Relaxed structures from a DFT study of C2H6 adsorbed on Si(100)-(2×1), with one Cl on each dimer atom

They can include metastable forms and reference structures, such as a clean host or a free molecule. Learned potentials proposed many of the starting structures, and made any amorphous part.

A slab (C2Cl8H22Si56), relaxed in r2SCAN+rVV10 with the first 32 atoms held:
88
Lattice="10.8715 0 0 0 10.8715 0 0 0 32" pbc="T T F"
H 0.805 0.805 5.004
H 6.24 0.804 5
H 1.913 1.913 5.004
H 7.35 1.914 5
H 3.523 3.523 5.004
H 8.958 3.522 5
H 4.63 4.63 5.004
H 10.068 4.632 5
H 0.804 6.24 5
H 6.241 6.241 5.004
H 7.348 7.348 5.004
H 1.914 7.35 5
H 3.522 8.958 5
H 8.959 8.959 5.004
H 4.632 10.068 5
H 10.066 10.066 5.004
Si 0 0 5.927
Si 5.436 0 5.927
Si 2.718 2.718 5.927
Si 8.154 2.718 5.927
Si 0 5.436 5.927
Si 5.436 5.436 5.927
Si 2.718 8.154 5.927
Si 8.154 8.154 5.927
Si 4.077 1.359 7.286
Si 9.513 1.359 7.286
Si 1.359 4.077 7.286
Si 6.795 4.077 7.286
Si 4.077 6.795 7.286
Si 9.513 6.795 7.286
Si 1.359 9.513 7.286
Si 6.795 9.513 7.286
Si 8.132 0.022 8.643
Si 5.457 2.696 8.643
Si 10.85 2.74 8.643
Si 8.175 5.414 8.643
Si 2.696 5.457 8.643
Si 0.022 8.132 8.643
Si 5.414 8.176 8.642
Si 2.74 10.85 8.643
Si 1.358 1.358 9.922
Si 4.076 4.076 9.923
Si 6.794 6.794 9.922
Si 9.511 9.511 9.923
Si 6.794 1.358 10.077
Si 9.512 4.077 10.077
Si 1.358 6.794 10.076
Si 4.076 9.512 10.077
Si -0.001 -0.001 11.244
Si 2.716 2.716 11.245
Si 5.435 5.435 11.244
Si 8.152 8.152 11.244
Si 8.153 2.717 11.473
Si -0.001 5.436 11.474
Si 2.717 8.153 11.473
Si 5.435 10.87 11.475
Si 9.577 1.293 12.725
Si 4.01 1.423 12.726
Si 1.423 4.01 12.725
Si 6.729 4.142 12.724
Si 4.142 6.729 12.724
Si 9.446 6.86 12.724
Si 6.859 9.446 12.726
Si 1.293 9.577 12.724
Si 2.213 0.501 13.939
Si 0.503 2.213 13.939
Si 4.931 3.221 13.937
Si 3.221 4.932 13.936
Si 7.649 5.939 13.938
Si 5.938 7.649 13.939
Si 10.367 8.657 13.936
Si 8.657 10.367 13.938
Cl 2.707 0 15.874
Cl 0.009 2.71 15.874
Cl 5.427 2.726 15.873
Cl 2.725 5.433 15.871
Cl 8.149 5.442 15.872
Cl 5.441 8.143 15.875
Cl 10.865 8.159 15.871
Cl 8.161 10.863 15.873
H 0.077 5.376 17.409
H 1.539 7.191 18.38
C 10.845 5.684 18.451
H 10.007 6.383 18.503
H 2.09 5.613 18.936
H 10.574 4.8 19.032
C 1.256 6.317 18.972
H 1.147 6.644 20.007

A slab (C2Cl8H22Si56), relaxed in r2SCAN+rVV10 with the first 32 atoms held:
88
Lattice="10.8715 0 0 0 10.8715 0 0 0 32" pbc="T T F"
H 0.805 0.805 5.004
H 6.24 0.804 5
H 1.913 1.913 5.004
H 7.35 1.914 5
H 3.523 3.523 5.004
H 8.958 3.522 5
H 4.63 4.63 5.004
H 10.068 4.632 5
H 0.804 6.24 5
H 6.241 6.241 5.004
H 7.348 7.348 5.004
H 1.914 7.35 5
H 3.522 8.958 5
H 8.959 8.959 5.004
H 4.632 10.068 5
H 10.066 10.066 5.004
Si 0 0 5.927
Si 5.436 0 5.927
Si 2.718 2.718 5.927
Si 8.154 2.718 5.927
Si 0 5.436 5.927
Si 5.436 5.436 5.927
Si 2.718 8.154 5.927
Si 8.154 8.154 5.927
Si 4.077 1.359 7.286
Si 9.513 1.359 7.286
Si 1.359 4.077 7.286
Si 6.795 4.077 7.286
Si 4.077 6.795 7.286
Si 9.513 6.795 7.286
Si 1.359 9.513 7.286
Si 6.795 9.513 7.286
Si 8.132 0.022 8.643
Si 5.458 2.696 8.643
Si 10.85 2.739 8.643
Si 8.176 5.414 8.643
Si 2.697 5.457 8.643
Si 0.022 8.132 8.643
Si 5.415 8.175 8.643
Si 2.74 10.85 8.643
Si 1.359 1.359 9.922
Si 4.078 4.077 9.922
Si 6.795 6.795 9.922
Si 9.513 9.513 9.922
Si 6.795 1.359 10.077
Si 9.513 4.076 10.077
Si 1.36 6.795 10.077
Si 4.077 9.512 10.077
Si 0 -0.001 11.245
Si 2.719 2.718 11.244
Si 5.436 5.436 11.245
Si 8.154 8.154 11.244
Si 5.436 0 11.474
Si 8.154 2.718 11.474
Si 0 5.436 11.473
Si 2.719 8.153 11.474
Si 9.578 1.292 12.725
Si 4.012 1.424 12.724
Si 1.425 4.011 12.723
Si 6.729 4.142 12.726
Si 4.143 6.729 12.725
Si 9.448 6.86 12.724
Si 6.861 9.447 12.725
Si 1.294 9.578 12.725
Si 2.215 0.503 13.937
Si 0.505 2.214 13.935
Si 4.932 3.221 13.938
Si 3.221 4.932 13.938
Si 7.652 5.94 13.938
Si 5.94 7.65 13.938
Si 10.37 8.655 13.938
Si 8.659 10.366 13.938
Cl 2.71 0.007 15.873
Cl 0.009 2.712 15.87
Cl 5.428 2.727 15.873
Cl 2.723 5.427 15.873
Cl 8.149 5.443 15.873
Cl 5.444 8.144 15.874
Cl 10.867 8.157 15.872
Cl 8.164 10.862 15.874
H 8.179 2.663 17.346
C 8.076 2.886 18.409
H 7.296 3.644 18.508
H 9.757 4.261 18.5
H 7.72 1.979 18.903
H 10.169 2.599 18.912
C 9.394 3.362 19.004
H 9.291 3.599 20.064

A slab (C2Cl8H22Si56), relaxed in r2SCAN+rVV10 with the first 32 atoms held:
88
Lattice="10.8715 0 0 0 10.8715 0 0 0 32" pbc="T T F"
H 0.805 0.805 5.004
H 6.24 0.804 5
H 1.913 1.913 5.004
H 7.35 1.914 5
H 3.523 3.523 5.004
H 8.958 3.522 5
H 4.63 4.63 5.004
H 10.068 4.632 5
H 0.804 6.24 5
H 6.241 6.241 5.004
H 7.348 7.348 5.004
H 1.914 7.35 5
H 3.522 8.958 5
H 8.959 8.959 5.004
H 4.632 10.068 5
H 10.066 10.066 5.004
Si 0 0 5.927
Si 5.436 0 5.927
Si 2.718 2.718 5.927
Si 8.154 2.718 5.927
Si 0 5.436 5.927
Si 5.436 5.436 5.927
Si 2.718 8.154 5.927
Si 8.154 8.154 5.927
Si 4.077 1.359 7.286
Si 9.513 1.359 7.286
Si 1.359 4.077 7.286
Si 6.795 4.077 7.286
Si 4.077 6.795 7.286
Si 9.513 6.795 7.286
Si 1.359 9.513 7.286
Si 6.795 9.513 7.286
Si 8.132 0.022 8.643
Si 5.458 2.696 8.643
Si 10.85 2.74 8.643
Si 8.176 5.414 8.643
Si 2.696 5.458 8.643
Si 0.022 8.132 8.643
Si 5.414 8.176 8.643
Si 2.74 10.85 8.643
Si 1.359 1.359 9.923
Si 4.077 4.077 9.922
Si 6.795 6.795 9.922
Si 9.513 9.513 9.922
Si 6.795 1.359 10.077
Si 9.513 4.077 10.077
Si 1.359 6.795 10.077
Si 4.077 9.513 10.077
Si 0 -0.001 11.244
Si 2.719 2.718 11.245
Si 5.435 5.436 11.244
Si 8.154 8.154 11.244
Si 5.436 0 11.474
Si 8.154 2.718 11.473
Si 0 5.436 11.474
Si 2.718 8.154 11.474
Si 9.578 1.293 12.724
Si 4.012 1.425 12.726
Si 1.425 4.012 12.725
Si 6.729 4.142 12.724
Si 4.143 6.729 12.725
Si 9.447 6.861 12.724
Si 6.861 9.448 12.726
Si 1.294 9.578 12.725
Si 2.214 0.504 13.938
Si 0.503 2.214 13.936
Si 4.934 3.221 13.938
Si 3.222 4.932 13.938
Si 7.65 5.939 13.935
Si 5.94 7.65 13.937
Si 10.368 8.657 13.939
Si 8.658 10.369 13.939
Cl 2.709 0.009 15.874
Cl 0.002 2.709 15.87
Cl 5.432 2.726 15.874
Cl 2.725 5.427 15.874
Cl 8.148 5.443 15.87
Cl 5.444 8.145 15.874
Cl 10.861 8.156 15.873
Cl 8.163 10.867 15.874
H 0.068 5.359 17.424
H 9.132 3.859 18.353
C 10.6 5.459 18.457
H 9.882 6.28 18.486
H 10.707 3.345 18.948
C 9.984 4.163 18.965
H 0.59 5.753 19.06
H 9.63 4.266 19.992

A slab (C2Cl8H22Si56), relaxed in r2SCAN+rVV10 with the first 32 atoms held:
88
Lattice="10.8715 0 0 0 10.8715 0 0 0 32" pbc="T T F"
H 0.805 0.805 5.004
H 6.24 0.804 5
H 1.913 1.913 5.004
H 7.35 1.914 5
H 3.523 3.523 5.004
H 8.958 3.522 5
H 4.63 4.63 5.004
H 10.068 4.632 5
H 0.804 6.24 5
H 6.241 6.241 5.004
H 7.348 7.348 5.004
H 1.914 7.35 5
H 3.522 8.958 5
H 8.959 8.959 5.004
H 4.632 10.068 5
H 10.066 10.066 5.004
Si 0 0 5.927
Si 5.436 0 5.927
Si 2.718 2.718 5.927
Si 8.154 2.718 5.927
Si 0 5.436 5.927
Si 5.436 5.436 5.927
Si 2.718 8.154 5.927
Si 8.154 8.154 5.927
Si 4.077 1.359 7.286
Si 9.513 1.359 7.286
Si 1.359 4.077 7.286
Si 6.795 4.077 7.286
Si 4.077 6.795 7.286
Si 9.513 6.795 7.286
Si 1.359 9.513 7.286
Si 6.795 9.513 7.286
Si 8.132 0.022 8.643
Si 5.458 2.696 8.643
Si 10.85 2.74 8.643
Si 8.176 5.414 8.643
Si 2.696 5.458 8.643
Si 0.022 8.132 8.643
Si 5.414 8.176 8.642
Si 2.74 10.85 8.643
Si 1.359 1.359 9.922
Si 4.077 4.077 9.922
Si 6.795 6.795 9.921
Si 9.512 9.512 9.922
Si 6.795 1.359 10.077
Si 9.513 4.077 10.077
Si 1.359 6.794 10.077
Si 4.077 9.513 10.077
Si 10.87 0 11.244
Si 2.718 2.718 11.244
Si 5.436 5.437 11.243
Si 8.154 8.154 11.244
Si 5.436 0 11.474
Si 8.154 2.718 11.474
Si 0 5.436 11.475
Si 2.718 8.153 11.473
Si 9.578 1.294 12.726
Si 4.011 1.424 12.724
Si 1.424 4.011 12.726
Si 6.729 4.143 12.724
Si 4.143 6.73 12.724
Si 9.446 6.86 12.726
Si 6.86 9.447 12.725
Si 1.293 9.578 12.723
Si 2.216 0.501 13.936
Si 0.504 2.213 13.939
Si 4.933 3.221 13.936
Si 3.222 4.933 13.936
Si 7.649 5.939 13.938
Si 5.939 7.651 13.938
Si 10.367 8.658 13.938
Si 8.656 10.369 13.938
Cl 0.009 2.707 15.875
Cl 5.43 2.722 15.87
Cl 2.726 5.434 15.871
Cl 8.147 5.442 15.873
Cl 5.442 8.148 15.874
Cl 10.864 8.162 15.874
Cl 2.716 10.869 15.868
Cl 8.157 10.866 15.873
H 2.793 2.816 17.545
H 4.373 1.048 18.414
H 1.933 1.704 18.601
C 2.725 2.454 18.572
C 4.053 1.88 19.045
H 4.843 2.634 19.017
H 2.409 3.293 19.196
H 3.987 1.51 20.07
